Relaxed surfaces of CaMgC2O6 (R-3)

Miller indices refer to the conventional cell with roughly a = 4.8 Å, c = 15.9 Å. A slab's termination, or an adsorbate's site, needn't be the most stable one. Unless it was free, the lattice is the bulk crystal's, which may come from another functional.

A (10-14) slab (8 C, 4 Ca, 4 Mg and 24 O atoms), relaxed in r2SCAN+rVV10:
40
Lattice="4.8002 0 0 0 7.6468 0 0 0 25.3749" pbc="T T F"
O 4.377 7.245 7.621
O 0.905 3.567 7.745
C 0.072 0.567 8.258
O 1.366 0.724 8.31
O 3.61 4.147 8.289
C 0.094 4.243 8.443
Ca 2.421 6.22 8.402
Mg 2.427 2.475 8.522
O 4.123 1.395 8.931
O 0.55 5.097 9.311
O 1.914 2.711 10.466
O 3.181 6.56 10.588
Ca 4.765 1.589 11.207
C 2.427 3.611 11.235
Mg 0.022 5.441 11.248
O 1.135 7.187 11.204
O 3.705 3.707 11.312
C 2.41 7.275 11.331
O 1.672 4.367 11.939
O 2.92 0.465 12.157
O 4.28 5.789 13.218
O 0.728 1.886 13.436
C 4.791 6.626 14.044
Mg 2.378 0.812 14.127
O 3.496 2.546 14.063
C 4.773 2.642 14.14
Ca 2.435 4.665 14.168
O 1.265 6.714 14.171
O 4.019 7.341 14.787
O 0.486 3.543 14.909
O 1.85 1.157 16.064
O 3.077 4.859 16.444
C 2.306 2.01 16.932
Mg 4.773 3.779 16.853
Ca 4.779 0.033 16.973
O 3.591 2.106 17.086
O 1.034 5.529 17.065
C 2.328 5.687 17.117
O 1.495 2.687 17.629
O 2.824 6.656 17.754

A (01-12) slab (6 C, 3 Ca, 3 Mg and 18 O atoms), relaxed in r2SCAN+rVV10:
30
Lattice="4.8002 0 0 0 5.9524 0 0 0 25.951" pbc="T T F"
O 1.038 5.33 7.842
C 4.614 5.213 8.117
O 3.814 0.283 8.197
O 4.074 4.069 8.425
Ca 4.759 2.065 9.264
Mg 2.427 5.045 9.263
O 1.873 3.178 10.071
O 0.908 0.14 10.391
O 3.596 5.615 10.968
C 2.405 2.711 11.16
C 0.062 5.532 11.178
O 3.685 2.657 11.257
O 1.668 2.267 12.102
O 0.501 4.93 12.226
Ca 2.4 0.146 12.975
Mg 0 3.122 12.975
O 4.299 1.314 13.725
O 3.133 3.977 13.849
O 1.115 3.587 14.694
C 4.738 0.712 14.773
C 2.395 3.533 14.791
O 1.204 0.629 14.983
O 3.892 0.152 15.56
O 2.927 3.067 15.88
Mg 2.373 1.199 16.688
Ca 0.042 4.179 16.687
O 0.727 2.175 17.526
O 0.986 0.009 17.754
C 0.186 1.031 17.834
O 3.762 0.914 18.109

A (10-17) slab (24 C, 12 Ca, 12 Mg and 72 O atoms), relaxed in r2SCAN+rVV10:
120
Lattice="9.6005 0 0 -2.4001 11.0381 0 0 0 26.9238" pbc="T T F"
O -1.061 8.414 7.595
O 5.991 8.451 7.63
O 1.146 8.182 7.693
C 0.128 8.861 7.921
Ca -2.175 10.346 7.874
C 4.998 9.063 8.204
O 4.596 4.187 8.3
O 3.853 8.581 8.278
O 0.141 10.057 8.428
O -0.578 4.413 8.519
Mg 2.486 7.23 8.707
Mg 7.292 7.238 8.656
O 5.289 10.247 8.683
C 4.917 5.286 8.831
O 1.323 5.519 8.921
O 6.161 5.636 8.901
C 0.021 5.431 8.954
O 0.847 0.909 9.424
O 4.013 6.025 9.414
Ca 7.083 3.504 9.477
O -0.638 6.425 9.483
O 5.759 1.169 9.579
Ca 2.665 3.747 9.655
O 3.58 1.592 9.912
O 8.439 1.68 9.989
C 0.115 1.789 10.023
C 4.827 1.86 10.081
Mg 0.091 10.974 10.298
O 6.63 8.188 10.371
Mg 7.203 0.038 10.47
O 2.081 8.027 10.504
O 0.676 2.773 10.62
O 5.129 2.955 10.716
O -1.131 9.339 10.808
C 2.497 9.181 10.909
C 7.187 9.24 10.874
O 3.749 9.386 11.047
O 1.651 10.077 11.258
Ca 4.706 7.243 11.43
O 6.485 10.165 11.408
O 7.891 4.423 11.502
Ca 0.027 7.386 11.527
O 3.108 4.474 11.778
O 1.079 5.33 12.035
O 5.901 5.295 11.999
C 7.185 5.364 12.017
O 1.986 0.693 12.242
C 2.349 5.42 12.197
O 6.617 0.837 12.325
Mg -0.016 3.584 12.389
O 7.753 6.398 12.529
Mg 4.795 3.628 12.598
O 2.876 6.465 12.719
C 2.4 1.738 12.861
C 7.168 1.847 12.896
O 8.45 1.939 12.929
O 3.659 1.928 13.054
O 1.549 2.563 13.364
Ca 2.344 10.882 13.425
O 6.446 2.749 13.46
O 5.555 8.132 13.464
Ca -2.344 11.037 13.499
O 0.852 8.318 13.559
O -1.259 8.953 13.869
O 3.551 8.942 13.995
C 4.833 9.034 14.028
C 0 9.143 14.063
O -0.476 4.416 14.205
Mg 7.206 7.253 14.325
O 4.248 4.483 14.395
Mg 2.416 7.297 14.534
O 5.384 10.044 14.599
C 0.051 5.461 14.726
O 0.414 10.188 14.682
C 4.816 5.517 14.907
O 1.321 5.551 14.889
O 6.1 5.586 14.925
O -0.708 6.407 15.146
Ca 2.373 3.495 15.397
O 4.11 6.458 15.422
O 5.516 0.716 15.516
Ca 7.294 3.638 15.494
O 0.75 0.804 15.666
O 8.252 1.494 15.877
C -0.097 1.7 16.015
O 3.532 1.542 16.116
C 4.814 1.641 16.05
O 6.871 7.926 16.208
O 1.724 8.108 16.304
O 0.319 2.854 16.42
Mg 4.797 10.843 16.454
O 5.371 2.693 16.553
Mg -0.091 10.945 16.625
C 7.174 9.02 16.843
C 2.285 9.092 16.9
O 3.561 9.201 16.935
O -1.18 9.288 17.011
Ca -0.265 7.134 17.268
O 6.241 9.712 17.344
O 3.038 4.455 17.441
Ca 4.917 7.376 17.447
O 7.988 4.856 17.51
O 1.553 9.972 17.5
O 5.84 5.245 18.023
O 1.077 5.362 18.003
C 2.379 5.45 17.969
C 7.084 5.595 18.093
O 6.711 0.633 18.241
Mg -0.086 3.651 18.217
Mg 4.708 3.643 18.268
O 2.978 6.468 18.405
O 2.26 0.824 18.495
O 8.148 2.299 18.646
O 7.404 6.694 18.624
C 7.003 1.818 18.72
Ca 4.575 0.535 19.049
C 2.272 2.02 19.003
O 1.255 2.698 19.231
O 6.009 2.43 19.294
O 3.461 2.467 19.329
